Relaxed structures: amorphous SiO2/HfO2 with an oxide layer of 75% Ca and 25% Al

Each slab has the added oxide between SiO2 below and HfO2 above. Learned potentials melted, quenched and relaxed it. DFT then relaxed only its middle, for up to 12 steps.

A slab (Al2Ca6Hf24O105Si24), relaxed in r2SCAN:
161
Lattice="10.5 0 0 0 10.5 0 0 0 28" pbc="T T F"
O 4.016 4.548 5.117
O 1.372 5.433 5.236
O 9.2 5.596 5.189
O 5.059 8.904 5.197
O 6.581 5.103 5.323
O 3.246 7.139 5.296
O 7.426 7.683 5.362
O 7.062 10.428 5.435
O 5.934 2.507 5.48
O 8.515 2.015 5.584
O 2.529 9.743 5.575
Si 2.9 5.617 5.704
O 0.161 3.307 5.756
Si 5.436 4.038 5.788
Si 7.759 6.128 5.771
O 0.315 0.647 5.886
Si 0.003 4.905 5.91
Si 3.629 8.592 5.868
Si 6.535 8.962 5.864
Si 7.073 1.446 6.014
Si 9.963 1.967 6.286
Si 1.467 10.311 6.66
O 2.956 5.472 7.329
O 5.168 4.098 7.403
O 7.894 6.068 7.382
O 0.84 8.974 7.378
O 10.377 5.223 7.509
O 3.792 8.636 7.504
O 6.391 8.9 7.503
O 7.075 1.338 7.633
O 2.117 0.875 7.733
O 9.82 1.981 7.906
O 5.305 6.587 7.863
Si 4.356 5.309 8.128
O 4.625 1.343 8.212
Si 5.158 8.145 8.245
Si 9.157 5.873 8.361
O 9.637 7.368 8.825
Si 10.439 8.781 8.765
Si 3.171 1.167 8.913
Si 6.083 1.4 8.868
O 9.434 10.089 8.908
Si 9.845 1.144 9.302
O 8.573 4.882 9.562
O 3.928 5.246 9.634
O 3.128 2.56 9.753
O 5.182 8.313 9.841
O 6.266 0.246 10.034
O 0.94 8.809 10.048
O 3.038 10.449 9.971
O 6.223 2.587 10.088
O 0.681 0.917 10.203
O 8.924 2.159 10.194
O 0.4 4.038 10.413
Si 9.386 3.715 10.561
Si 1.602 10.151 10.719
Ca 6.762 4.766 11.109
Si 6.068 1.325 11.242
Si 3.85 5.538 11.214
Si 3.547 2.73 11.31
Si 5.455 8.051 11.444
O 5.172 6.404 11.531
O 4.432 4.072 11.698
O 4.566 1.525 11.812
O 2.515 6.121 11.797
O 7.013 7.955 11.913
O 8.735 4.045 12.042
O 2.272 2.812 12.209
O 1.778 9.982 12.289
O 7.104 1.219 12.42
Ca 0.967 4.59 12.397
O 4.493 8.836 12.455
Ca 2.437 7.934 13.151
O 9.449 0.412 13.463
Ca 2.384 1.252 13.647
Si 7.86 0.524 13.693
Al 7.111 7.862 13.661
O 7.184 9.601 14.071
O 5.638 7.236 14.386
O 0.198 8.496 14.366
O 0.966 3.43 14.491
Ca 9.187 3.369 14.517
O 8.407 6.987 14.478
O 0.385 5.989 14.613
O 3.216 5.854 14.671
Al 10.254 10.128 14.798
O 4.225 1.093 14.931
O 7.712 1.559 14.931
Ca 5.074 9.543 14.906
Si 9.934 7.228 14.996
O 1.169 0.476 15.321
Hf 1.766 4.831 15.566
Hf 4.554 6.644 15.983
O 8.8 4.704 16.325
O 3.427 8.336 16.293
O 9.273 10.102 16.294
O 2.683 2.898 16.614
O 9.68 7.438 16.621
Hf 4.497 1.653 16.72
O 6.369 7.901 16.691
O 9.775 2.245 16.811
O 6.304 2.627 16.764
O 6.011 5.393 16.906
O 5.904 0.121 17.008
Hf 7.924 1.197 16.977
Hf 7.828 6.411 17.004
Hf 1.196 1.378 17.065
O 3.343 5.504 17.264
O 0.861 4.854 17.439
O 3.138 0.442 17.639
Hf 9.644 3.93 18.054
Hf 2.675 9.001 18.124
Hf 9.74 9.022 18.095
Hf 6.375 3.936 18.242
O 0.808 10.294 18.159
Hf 2.631 4.058 18.326
Hf 6.349 9.097 18.251
O 8.067 10.314 18.454
O 7.98 2.604 18.649
O 4.478 3.016 18.639
O 8.033 5.188 18.615
O 1.01 2.709 18.741
O 8.016 7.801 18.66
O 1.026 7.902 18.689
O 4.495 8.24 18.756
O 2.746 3.883 20.353
O 6.248 3.884 20.352
O 9.746 3.883 20.351
O 2.744 9.135 20.365
O 6.247 9.134 20.362
O 9.744 9.135 20.367
O 2.746 1.354 20.552
O 6.243 1.355 20.553
O 9.744 1.356 20.553
O 2.746 6.609 20.557
O 6.244 6.608 20.556
O 9.745 6.608 20.557
Hf 0.996 2.469 20.834
Hf 4.495 2.468 20.836
Hf 7.994 2.47 20.834
Hf 0.996 7.723 20.849
Hf 4.496 7.721 20.847
Hf 7.995 7.722 20.848
Hf 2.745 5.13 21.939
Hf 6.244 5.131 21.939
Hf 9.744 5.13 21.939
Hf 2.745 10.386 21.947
Hf 6.245 10.383 21.946
Hf 9.743 10.387 21.948
O 0.995 3.835 22.309
O 4.496 3.834 22.309
O 7.997 3.836 22.309
O 0.996 9.089 22.324
O 4.499 9.087 22.321
O 7.993 9.088 22.323
O 0.995 1.031 22.364
O 4.493 1.029 22.367
O 7.993 1.031 22.365
O 0.995 6.275 22.368
O 4.494 6.275 22.369
O 7.993 6.276 22.367

A slab (Al2Ca6Hf24O105Si24), relaxed in r2SCAN:
161
Lattice="10.5 0 0 0 10.5 0 0 0 29" pbc="T T F"
O 6.726 3.791 5.382
O 4.233 2.712 5.452
O 1.91 1.123 5.841
O 9.252 4.657 5.878
O 4.84 5.424 6.045
Si 5.255 3.833 6.067
O 0.233 6.815 6.195
O 0.331 9.541 6.217
Si 3.357 1.663 6.368
Si 7.985 3.82 6.41
O 4.16 0.255 6.596
O 8.288 2.269 6.728
O 8.543 8.26 6.67
Si 10.364 5.351 6.833
Si 10.164 8.204 6.83
Si 1.011 0.326 6.942
O 1.026 4.237 6.976
O 6.202 9.382 7.069
O 4.175 7.852 7.201
Si 4.406 6.244 7.411
Si 4.647 9.438 7.449
O 10.489 1.35 7.648
O 2.946 2.609 7.649
O 5.408 3.419 7.663
Si 7.622 9.087 7.723
O 7.623 4.59 7.8
O 3.037 5.492 7.802
Si 8.918 1.454 7.966
Si 2.288 4.052 7.977
O 8.337 10.475 8.06
O 1.908 10.267 8.167
O 9.9 5.67 8.365
O 10.433 8.205 8.444
O 5.475 5.844 8.62
Si 6.268 4.406 8.653
O 4.267 9.809 8.99
O 7.386 8.302 9.108
O 8.599 2.178 9.364
Si 10.288 6.881 9.371
O 1.854 3.914 9.517
O 2.597 8.047 9.553
Si 2.599 9.694 9.603
O 6.718 3.777 10.137
O 0.934 6.328 10.303
O 9.21 7.311 10.53
O 1.225 10.185 10.491
Si 8.023 2.843 10.697
Si 7.737 7.97 10.657
Ca 5.529 0.157 10.827
Si 2.264 7.057 10.761
O 3.225 5.741 10.945
Si 2.433 4.257 10.973
O 3.506 9.816 11.162
O 3.653 3.252 11.276
O 6.687 7.072 11.371
O 7.574 9.481 11.391
O 9.165 3.631 11.523
O 7.587 1.533 11.595
O 0.755 1.953 11.748
Si 0.767 0.356 11.875
O 1.232 4.375 12.051
Ca 5.246 5.758 12.061
O 2.158 7.844 12.155
O 9.765 10.468 12.299
Si 8.167 0.148 12.376
Si 0.059 3.294 12.386
O 4.878 1.262 12.508
Si 2.921 9.238 12.555
Si 4.324 2.712 12.715
O 1.785 10.309 13.09
O 5.39 3.884 13.18
O 4.089 8.778 13.587
O 7.689 0.171 13.893
O 3.235 3.046 13.864
O 10.246 3.118 13.939
O 3.893 6.124 14.019
Al 4.308 4.429 14.644
Si 3.635 7.582 14.714
Ca 8.746 1.866 15.029
O 2.144 8.145 15.096
Ca 1.713 2.707 15.478
Ca 6.62 9.205 15.539
O 7.605 7.302 15.596
O 5.78 4.634 15.723
O 0.071 0.683 15.794
O 4.633 7.734 15.964
Hf 1.714 9.91 16.019
O 3.302 4.185 16.091
Al 6.859 5.912 16.247
O 2.999 0.906 16.262
Ca 9.348 7.586 17.174
O 8.171 5.35 17.349
O 8.228 9.779 17.274
O 8.52 2.421 17.394
O 5.691 2.307 17.55
Hf 4.598 4.254 17.56
O 2.972 9.248 17.571
O 0.449 9.433 17.571
O 0.54 2.557 17.657
O 0.324 5.775 17.667
O 5.814 6.153 17.72
O 5.548 9.582 17.709
Hf 9.635 0.64 17.83
Hf 4.277 0.807 17.967
Hf 9.685 4.129 18.072
Hf 4.332 7.682 18.095
O 3.339 5.778 18.237
O 3.385 2.835 18.456
Hf 7.003 2.407 19.137
O 8.073 7.677 19.05
Hf 7.054 9.468 19.105
Hf 1.587 6.106 19.213
Hf 1.685 9.339 19.241
Hf 1.709 2.308 19.279
Hf 7.144 5.9 19.261
O 2.859 0.57 19.377
O 8.184 0.714 19.36
O 5.735 4.2 19.547
O 0.342 0.669 19.586
O 8.344 4.123 19.559
O 2.896 7.763 19.556
O 5.637 0.786 19.664
O 0.659 4.189 19.678
O 0.391 7.706 19.685
O 5.629 7.765 19.686
O 1.572 2.461 21.329
O 6.822 2.463 21.328
O 1.57 5.951 21.33
O 6.821 5.953 21.33
O 1.568 9.452 21.326
O 6.818 9.457 21.325
O 4.295 2.454 21.529
O 9.543 2.455 21.523
O 4.292 5.951 21.529
O 9.542 5.954 21.526
O 4.29 9.45 21.523
O 9.541 9.455 21.517
Hf 0.156 0.705 21.809
Hf 5.404 0.701 21.81
Hf 0.159 4.204 21.813
Hf 5.409 4.203 21.817
Hf 0.155 7.704 21.809
Hf 5.404 7.701 21.812
Hf 2.82 2.451 22.916
Hf 8.07 2.453 22.913
Hf 2.818 5.949 22.918
Hf 8.07 5.954 22.915
Hf 2.817 9.447 22.913
Hf 8.069 9.454 22.909
O 1.522 0.705 23.282
O 3.962 0.696 23.336
O 6.773 0.707 23.282
O 9.214 0.701 23.334
O 1.525 4.204 23.291
O 3.968 4.199 23.342
O 6.776 4.207 23.292
O 9.218 4.202 23.336
O 1.521 7.701 23.285
O 3.963 7.701 23.34
O 6.774 7.708 23.284
O 9.214 7.707 23.334

A slab (Al2Ca6Hf24O105Si24), relaxed in r2SCAN:
161
Lattice="10.5 0 0 0 10.5 0 0 0 29" pbc="T T F"
O 2.177 1.953 5.136
O 4.917 3.121 5.398
O 10.025 1.533 5.554
O 7.594 2.522 5.65
O 1.139 9.95 5.655
O 7.888 10.375 5.783
Si 1.027 1.058 5.914
Si 3.613 2.255 5.909
O 4.228 0.771 6.082
Si 8.544 1.323 6.198
Si 6.32 3.353 6.235
O 6.665 4.953 6.242
O 7.317 7.693 6.18
O 0.892 7.412 6.394
O 9.104 5.886 6.515
O 3.289 8.769 6.534
O 0.946 4.78 6.736
Si 1.653 8.799 6.703
Si 7.544 6.204 6.822
Si 7.343 9.203 6.783
Si 0.102 6.146 7.044
Si 4.272 9.977 7.052
O 3.107 3.1 7.209
O 5.803 9.532 7.174
O 1.308 1.248 7.519
O 6.145 2.661 7.713
Si 2.081 4.221 7.744
O 8.712 1.345 7.843
O 3.034 5.487 8.099
O 8.376 9.32 8.063
O 1.35 9.315 8.244
O 3.615 0.023 8.437
O 7.179 6.339 8.401
Si 2.012 0.276 8.631
O 10.498 6.438 8.624
Si 8.544 0.18 8.967
O 1.248 3.968 9.111
Si 5.667 3.159 9.326
O 4.139 3.877 9.623
Si 3.641 5.47 9.58
O 6.723 4.296 9.709
O 9.911 0.195 9.809
Si 0.726 5.42 9.792
Si 6.563 5.893 9.79
O 4.962 6.327 9.898
O 7.328 0.281 10.01
O 1.849 0.817 10.134
O 2.266 5.851 10.438
O 5.616 2.245 10.661
Si 0.366 0.817 10.918
O 10.18 4.895 10.881
O 7.438 6.476 10.937
O 0.301 2.382 11.244
Ca 2.696 2.847 11.421
O 8.107 8.879 11.614
Si 7.404 10.326 11.606
Si 0.013 3.798 12.079
Si 8.125 7.341 12.1
O 0.547 10.418 12.193
O 8.522 0.859 12.254
Si 5.418 2.652 12.313
O 9.614 6.927 12.419
O 6.022 10.292 12.377
O 4.146 1.702 12.669
O 1.42 4.169 12.713
O 4.961 4.209 12.665
O 1.48 7.991 12.834
O 6.848 2.56 13.015
O 9.262 3.393 13.005
Si 8.342 2.075 13.335
O 7.167 7.052 13.373
Si 1.139 9.476 13.353
Ca 2.961 6.436 13.456
Hf 4.418 10.262 13.678
Al 0.027 7.212 13.872
O 4.216 8.352 14.025
O 2.311 10.272 14.112
O 10.455 9.01 14.437
Al 5.342 4.512 14.472
O 8.616 1.526 14.813
Si 7.609 6.709 14.901
O 5.302 2.909 15.043
O 9.219 6.43 14.973
O 1.17 6.46 15.006
O 4.049 5.475 15.153
O 6.778 5.341 15.301
O 5.186 0.126 15.373
O 7.266 8.002 15.774
Ca 8.682 9.699 15.769
Ca 5.095 8.406 16.115
Ca 1.668 8.782 16.171
O 10.078 3.614 16.518
Hf 0.019 5.646 16.555
Hf 5.524 1.901 16.653
O 0.04 0.635 16.842
Hf 8.935 2.051 16.836
O 7.216 0.559 16.949
Ca 1.643 2.537 16.9
O 3.559 1.357 16.982
O 7.296 3.132 17.11
Hf 3.649 5.505 17.122
O 1.802 4.817 17.253
O 3.032 7.443 17.307
O 5.53 6.602 17.464
O 0.315 7.454 17.517
O 4.959 4.019 17.556
Hf 6.835 4.999 17.571
O 8.665 5.978 17.603
O 8.911 9.382 18.171
O 5.062 9.316 18.525
O 2.038 9.481 18.463
Hf 3.537 0.376 18.673
Hf 7.066 10.302 18.817
Hf 0.13 10.459 18.823
O 5.455 1.402 18.852
O 1.762 1.544 18.943
O 8.964 1.493 18.855
Hf 1.695 7.363 19.11
Hf 9.101 7.444 19.126
Hf 5.435 7.38 19.306
O 6.825 5.727 19.489
O 0.17 5.967 19.525
O 3.578 6.179 19.474
O 7.201 8.339 19.55
O 0.149 8.596 19.837
O 0.104 3.321 20.434
O 3.617 3.324 20.4
O 7.125 3.261 20.424
O 7.167 0.686 20.635
O 0.074 0.79 20.691
O 3.625 0.791 20.659
Hf 5.363 2.337 20.827
Hf 8.883 2.32 20.855
Hf 1.84 2.366 20.879
O 5.346 6.754 21.248
O 1.844 6.755 21.254
O 8.858 6.751 21.253
Hf 0.115 5.217 21.452
Hf 3.615 5.221 21.451
Hf 7.12 5.218 21.451
O 1.864 4.232 21.95
O 5.365 4.234 21.948
O 1.848 9.325 21.931
O 5.354 9.327 21.919
O 8.848 9.321 21.933
O 8.864 4.228 21.958
Hf 0.094 10.424 22.478
Hf 3.596 10.426 22.468
Hf 7.097 10.426 22.479
O 1.854 1.262 22.633
O 5.353 1.262 22.635
O 8.855 1.258 22.651
Hf 1.851 7.657 23.059
Hf 5.352 7.662 23.054
Hf 8.854 7.654 23.061
O 0.105 6.403 23.198
O 3.605 6.407 23.192
O 7.105 6.409 23.189
O 0.1 8.844 23.779
O 3.607 8.848 23.771
O 7.094 8.847 23.779

A slab (Al2Ca6Hf24O105Si24), relaxed in r2SCAN:
161
Lattice="10.5 0 0 0 10.5 0 0 0 29" pbc="T T F"
O 7.251 0.693 5.495
O 0.292 7.362 5.526
O 4.544 0.043 5.579
O 9.718 9.804 5.611
O 3.735 7.748 5.721
O 1.915 9.595 5.651
O 0.119 4.393 5.944
O 5.562 2.706 5.969
Si 5.759 1.071 6.133
Si 0.486 8.895 6.096
Si 3.477 9.357 6.101
Si 8.717 0.44 6.227
O 9.642 1.796 6.226
O 4.323 5.068 6.226
Si 0.344 5.976 6.423
Si 3.5 6.407 6.683
Si 5.507 4.121 6.841
Si 10.071 3.192 6.938
O 1.92 6.02 6.9
O 6.832 5.11 6.973
O 9.479 6.137 7.352
O 5.866 0.78 7.729
O 8.721 3.647 7.703
O 0.529 8.757 7.73
O 3.595 9.379 7.73
O 8.28 10.356 7.699
Si 8.234 5.179 7.84
O 4.152 6.838 8.11
O 6.113 8.684 8.115
O 0.654 3.058 8.154
O 5.189 3.599 8.349
Si 6.819 10.139 8.382
Si 4.563 8.34 8.534
O 0.574 0.648 8.726
Si 0.458 9.596 9.102
Si 1.148 2.022 9.325
O 8.329 5.545 9.436
O 2.691 1.803 9.8
O 9.506 9.216 9.812
O 6.955 0.042 9.933
Si 5.49 3.926 9.93
O 1.647 9.109 9.986
O 0.563 5.066 10.079
O 4.232 8.519 10.114
O 6.715 2.869 10.252
O 5.884 5.457 10.325
Si 9.601 5.661 10.42
O 0.448 2.516 10.72
Si 6.579 1.365 10.829
O 4.236 3.534 10.858
O 7.236 7.783 10.891
Si 8.773 8.424 11.022
Si 2.743 8.525 11.004
O 4.994 1.069 11.125
Si 3.63 2.031 11.155
O 9.688 7.068 11.177
Si 0.607 3.982 11.364
Si 6.446 6.437 11.51
O 2.376 7.111 11.562
O 9.469 4.496 11.678
O 7.559 1.204 12.077
O 2.998 9.671 12.09
Ca 5.182 9.293 12.236
O 8.828 9.341 12.331
O 7.459 5.637 12.47
O 5.307 6.984 12.497
O 3.013 1.947 12.607
O 1.451 4.3 12.631
Si 7.998 0.015 13.142
Si 8.735 4.953 13.17
Ca 1.351 6.495 13.331
O 6.649 9.939 13.747
O 8.461 3.615 13.949
Ca 2.686 0.186 14.047
O 9.704 5.898 14
O 8.962 0.684 14.206
Ca 3.18 3.642 14.225
O 4.154 8.752 14.393
Hf 4.738 6.855 14.466
O 5.287 4.502 14.694
O 3.002 6.013 14.716
Al 8.626 2.192 14.965
O 3.306 1.743 15.593
O 6.995 2.419 15.746
O 6.264 7.503 15.668
Ca 5.672 9.725 15.786
O 10.037 2.537 15.898
Si 6.186 3.906 15.878
Ca 9.581 4.814 16.033
O 7.241 5.043 16.36
O 5.355 3.443 17.253
Hf 6.853 6.837 17.434
O 4.407 8.721 17.431
O 1.546 3.125 17.518
O 1.461 0.581 17.578
O 8.499 0.69 17.63
O 5.157 0.788 17.61
Hf 3.144 1.82 17.559
O 1.379 5.847 17.715
O 4.934 6.082 17.693
O 8.979 6.364 17.652
O 1.415 8.255 17.698
Hf 10.312 2.006 17.843
O 8.555 3.275 17.793
Hf 6.858 1.99 18.011
Hf 3.163 7.244 18.078
Al 0.056 7.062 18.306
O 6.985 8.687 18.391
O 3.458 3.331 19.067
Hf 1.621 4.423 19.124
Hf 5.054 4.568 19.108
O 10.031 8.59 19.132
Hf 1.433 9.755 19.11
Hf 4.89 9.829 19.064
Hf 8.601 4.66 19.215
Hf 8.485 9.858 19.152
O 3.264 0.581 19.447
O 10.363 3.398 19.39
O 6.707 3.354 19.476
O 6.87 5.905 19.462
O 6.744 0.558 19.623
O 10.276 0.616 19.587
O 3.269 5.835 19.625
O 3.197 8.554 19.584
O 10.326 5.91 19.699
O 1.528 4.715 21.266
O 5.028 4.713 21.264
O 8.525 4.715 21.267
O 1.53 9.965 21.264
O 5.026 9.962 21.265
O 8.525 9.965 21.262
O 1.528 1.991 21.459
O 5.027 1.988 21.46
O 8.527 1.991 21.459
O 1.526 7.24 21.458
O 5.027 7.237 21.459
O 8.526 7.239 21.459
Hf 6.776 0.874 21.75
Hf 10.277 0.877 21.746
Hf 3.276 6.124 21.748
Hf 3.276 0.874 21.75
Hf 6.776 6.124 21.75
Hf 10.276 6.125 21.75
Hf 5.028 3.459 22.848
Hf 8.527 3.46 22.85
Hf 1.528 8.71 22.846
Hf 5.027 8.708 22.849
Hf 8.527 8.71 22.846
Hf 1.528 3.46 22.85
O 3.278 4.751 23.221
O 6.774 4.751 23.222
O 10.277 4.753 23.223
O 3.276 10.001 23.222
O 6.777 10.001 23.221
O 10.276 10.003 23.216
O 3.277 2.31 23.277
O 6.778 2.31 23.276
O 10.277 2.312 23.274
O 3.276 7.559 23.273
O 6.777 7.56 23.275
O 10.277 7.563 23.274

A slab (Al2Ca6Hf24O105Si24), relaxed in r2SCAN:
161
Lattice="10.5 0 0 0 10.5 0 0 0 29" pbc="T T F"
O 6.674 5.241 5.433
O 9.338 4.465 5.573
O 5.724 2.921 5.677
O 8.583 6.984 5.662
O 5.652 0.36 5.806
O 0.932 2.723 5.949
O 3.814 4.537 5.888
O 0.122 8.522 5.904
O 7.84 9.416 5.901
O 1.144 0.239 6.147
Si 5.435 4.437 6.131
Si 8.158 5.497 6.062
O 5.369 8.294 6.053
O 3.397 1.702 6.24
O 3.029 6.829 6.269
Si 9.041 8.372 6.318
Si 5.002 1.686 6.423
Si 0.051 3.935 6.527
Si 6.322 9.556 6.467
Si 1.845 1.586 6.65
O 1.177 5.092 6.749
O 2.973 9.179 6.794
Si 1.333 9.261 6.751
Si 2.759 5.348 6.85
Si 4.019 7.942 6.885
O 5.596 4.886 7.694
O 8.157 5.403 7.69
O 9.838 3.473 7.922
O 8.956 8.503 7.94
O 5.412 1.902 7.968
O 6.14 9.698 8.084
O 1.737 1.59 8.269
O 4.577 7.365 8.321
O 0.969 8.95 8.308
O 3.217 5.222 8.433
Si 8.679 4.283 8.74
Si 4.744 5.787 8.747
O 9.903 0.354 9.002
Si 9.995 9.21 8.953
O 7.448 3.324 9.198
Si 6.105 2.452 9.294
Si 0.734 1.288 9.547
Si 5.856 10.116 9.616
O 4.253 10.198 9.879
O 6.59 1.038 9.976
O 9.07 5.033 10.114
O 5.058 3.273 10.18
O 5.257 5.769 10.249
O 9.879 8.411 10.314
O 0.015 2.386 10.404
O 1.735 0.376 10.536
O 6.463 9.113 10.774
Si 3.138 10.307 11.067
Si 5.359 4.21 11.529
O 2.843 8.707 11.535
Si 8.458 5.197 11.612
Ca 8.871 1.761 11.689
O 6.914 4.78 11.769
Si 9.472 8.073 11.813
Ca 4.937 7.306 11.927
O 8.547 6.775 11.985
O 4.122 5.109 12.248
O 8.651 9.381 12.329
Si 7.005 9.528 12.322
O 3.804 0.493 12.383
O 6.819 0.599 12.642
O 5.398 3.002 12.62
O 1.518 4.31 12.586
O 9.336 4.263 12.605
O 0.359 7.796 12.571
Si 1.905 8.189 12.778
Al 5.25 1.382 13.062
Si 2.797 5.114 13.217
O 10.355 2.027 13.334
Si 0.183 3.614 13.345
O 2.602 6.798 13.258
O 6.223 8.569 13.304
O 1.835 9.339 13.902
O 5 0.936 14.72
O 3.082 4.635 14.705
O 0.387 4.064 14.883
Hf 3.225 10.497 14.934
Ca 0.158 0.554 15.262
O 2.269 1.844 15.366
O 4.22 8.909 15.532
Al 1.945 3.581 15.569
Ca 6.298 9.77 15.569
Ca 0.987 7.872 15.739
O 9.582 9.12 15.736
O 2.162 9.983 16.617
O 2.329 4.003 17.228
O 7.688 0.309 17.291
O 2.455 7.136 17.329
O 4.953 0.054 17.433
Ca 3.822 2.07 17.435
O 7.804 7.217 17.434
O 10.239 0.507 17.504
O 7.729 3.736 17.505
O 4.992 3.972 17.466
O 10.307 7.118 17.493
O 4.998 7.162 17.542
O 10.178 3.704 17.606
Hf 3.743 8.844 17.628
Hf 8.977 8.97 17.655
Hf 3.736 5.503 17.867
Hf 8.888 5.457 17.937
Hf 8.854 2.038 17.984
O 2.13 1.894 18.888
Hf 1.056 0.234 19.023
Hf 6.247 0.245 18.999
Hf 1.117 3.686 18.994
Hf 6.256 3.725 19.009
Hf 1.132 7.212 19.035
Hf 6.377 7.281 19.026
O 2.226 9.035 19.081
O 7.443 9.047 19.126
O 7.458 1.949 19.346
O 2.245 5.46 19.291
O 7.462 5.5 19.317
O 4.989 2 19.435
O 10.188 8.984 19.368
O 10.173 2.001 19.547
O 4.936 5.494 19.514
O 10.194 5.515 19.492
O 4.927 8.948 19.451
O 0.841 0.239 21.14
O 6.089 0.23 21.136
O 0.835 3.747 21.137
O 6.083 3.733 21.131
O 6.091 7.229 21.139
O 0.842 7.253 21.148
O 3.56 0.237 21.332
O 8.81 0.237 21.336
O 3.554 3.736 21.324
O 8.806 3.743 21.331
O 3.561 7.239 21.335
O 8.812 7.242 21.343
Hf 4.67 1.987 21.613
Hf 9.92 1.992 21.617
Hf 4.674 5.486 21.614
Hf 9.925 5.492 21.627
Hf 4.676 8.987 21.619
Hf 9.928 8.992 21.631
Hf 2.087 0.24 22.725
Hf 7.336 0.235 22.724
Hf 2.086 3.74 22.72
Hf 7.332 3.736 22.719
Hf 2.092 7.242 22.73
Hf 7.337 7.234 22.727
O 0.786 1.999 23.091
O 3.23 1.991 23.142
O 6.035 1.987 23.089
O 8.477 1.988 23.142
O 0.793 5.496 23.1
O 3.236 5.486 23.142
O 6.039 5.479 23.092
O 0.792 8.999 23.111
O 3.235 8.992 23.148
O 6.04 8.983 23.097
O 8.482 5.484 23.151
O 8.482 8.988 23.153

A slab (Al2Ca6Hf24O105Si24), relaxed in r2SCAN:
161
Lattice="10.5 0 0 0 10.5 0 0 0 28" pbc="T T F"
O 9.456 5.36 5.03
O 4.896 7.964 5.026
O 6.75 5.894 5.052
O 4.37 0.25 5.327
O 0.571 7.324 5.327
O 1.628 4.806 5.413
O 2.514 9.02 5.428
O 4.18 5.397 5.484
Si 5.356 6.507 5.645
O 6.089 2.103 5.793
O 3.513 2.834 5.771
Si 0.357 5.767 5.766
Si 4.083 9.208 5.751
O 0.042 10.028 5.781
Si 8.049 5.33 5.857
Si 1.043 8.726 5.987
Si 4.574 1.642 6.145
Si 3.06 4.377 6.085
O 7.927 3.803 6.365
O 8.487 1.21 6.562
Si 7.349 2.369 6.774
Si 9.803 0.37 6.985
O 8.207 6.273 7.178
O 5.62 6.753 7.228
O 4.476 9.098 7.331
O 0.142 5.611 7.387
O 1.114 8.47 7.579
O 4.504 1.344 7.749
O 0.369 1.413 7.689
O 2.906 4.525 7.708
O 9.441 9.755 8.113
Si 4.758 7.742 8.165
O 6.78 2.412 8.31
Si 9.351 6.058 8.291
O 3.315 7.041 8.332
Si 0.017 8.71 8.737
Si 5.668 1.345 8.983
Si 3.076 5.561 8.994
O 9.699 7.378 9.081
O 10.422 3.409 9.219
Si 0.403 1.86 9.265
O 6.533 0.002 9.428
O 8.623 5.148 9.415
O 5.52 7.82 9.58
O 4.34 5.099 9.789
Ca 6.31 4.474 9.852
O 1.817 1.759 9.973
O 1.733 5.773 9.961
O 0.691 9.252 10.058
O 9.793 1.197 10.307
O 5.319 2.135 10.348
Si 9.492 4.12 10.301
Si 7.243 9.917 10.836
O 8.695 9.136 10.912
O 8.342 3.2 10.958
Si 5.372 7.673 11.224
Si 1.042 5.987 11.408
Si 10.27 8.862 11.361
Si 2.436 1.602 11.49
Si 8.846 1.739 11.522
O 10.363 4.774 11.47
O 3.396 0.363 11.553
O 0.124 7.298 11.615
O 7.55 0.788 11.693
O 6.32 6.38 11.689
O 6.202 9.034 11.669
O 3.325 2.965 11.791
Si 4.893 2.561 11.936
O 3.939 7.621 11.863
O 5.773 3.949 11.994
O 0.419 9.706 12.512
O 1.368 1.708 12.715
O 1.825 5.618 12.741
Si 6.066 5.283 12.908
Ca 2.962 9.253 12.937
O 9.45 1.945 12.99
O 5.214 1.773 13.286
Ca 0.623 3.715 13.416
Al 0.128 0.508 13.647
O 7.338 4.955 13.83
O 4.846 5.678 13.861
Ca 7.241 1.071 14.208
Hf 3.005 6.101 14.412
O 9.158 10.286 14.364
O 2.27 7.903 14.639
Ca 3.298 1.605 14.796
O 1.334 0.293 14.898
O 2.165 4.149 14.925
O 3.748 9.952 15.25
O 6.788 9.713 15.463
Al 1.96 9.348 15.744
O 7.484 2.617 15.947
Hf 7.319 4.697 15.857
Hf 8.813 9.188 15.944
O 8.478 6.173 16.27
O 0.176 8.373 16.315
O 3.327 6.002 16.374
Hf 5.23 9.964 16.64
O 4.494 1.526 16.811
Hf 2.065 4.367 16.922
O 5.998 5.444 17.067
O 9.007 0.267 17.167
O 1.056 2.69 17.448
O 4.703 8.275 17.384
O 0.804 5.68 17.52
O 1.873 9.752 17.523
O 7.899 8.282 17.682
Hf 7.838 2.118 17.858
O 8.273 4.176 17.947
O 6.693 0.257 18.104
Hf 4.388 6.497 18.127
O 3.626 4.214 18.213
Hf 0.772 7.744 18.188
Hf 7.809 6.27 18.251
Hf 0.879 0.743 18.473
Hf 4.325 2.418 18.538
Hf 8.226 9.741 18.935
Ca 10.324 4.276 19.032
O 2.592 7.161 18.996
O 10.207 9.452 18.973
O 9.551 1.81 19.093
O 6.228 2.487 19.084
O 9.624 6.804 19.106
O 2.626 1.554 19.169
O 6.138 6.886 19.173
O 0.896 0.406 20.742
O 4.406 0.407 20.744
O 7.897 0.405 20.747
O 0.896 5.657 20.743
O 4.403 5.658 20.745
O 7.897 5.654 20.746
O 0.895 2.93 20.935
O 4.398 2.932 20.937
O 7.895 2.93 20.943
O 0.898 8.181 20.935
O 4.4 8.182 20.938
O 7.898 8.18 20.941
Hf 2.648 1.818 21.226
Hf 6.147 1.814 21.232
Hf 9.646 1.815 21.229
Hf 2.649 7.067 21.226
Hf 6.149 7.065 21.23
Hf 9.647 7.066 21.228
Hf 0.897 4.401 22.325
Hf 4.398 4.401 22.327
Hf 7.897 4.401 22.33
Hf 0.899 9.651 22.325
Hf 4.401 9.651 22.327
Hf 7.9 9.65 22.329
O 2.649 0.444 22.695
O 6.148 0.441 22.705
O 9.648 0.443 22.702
O 2.647 5.693 22.696
O 6.147 5.691 22.704
O 9.646 5.693 22.701
O 2.646 3.253 22.75
O 6.145 3.251 22.757
O 9.648 3.253 22.754
O 2.649 8.503 22.752
O 6.149 8.5 22.756
O 9.651 8.503 22.753
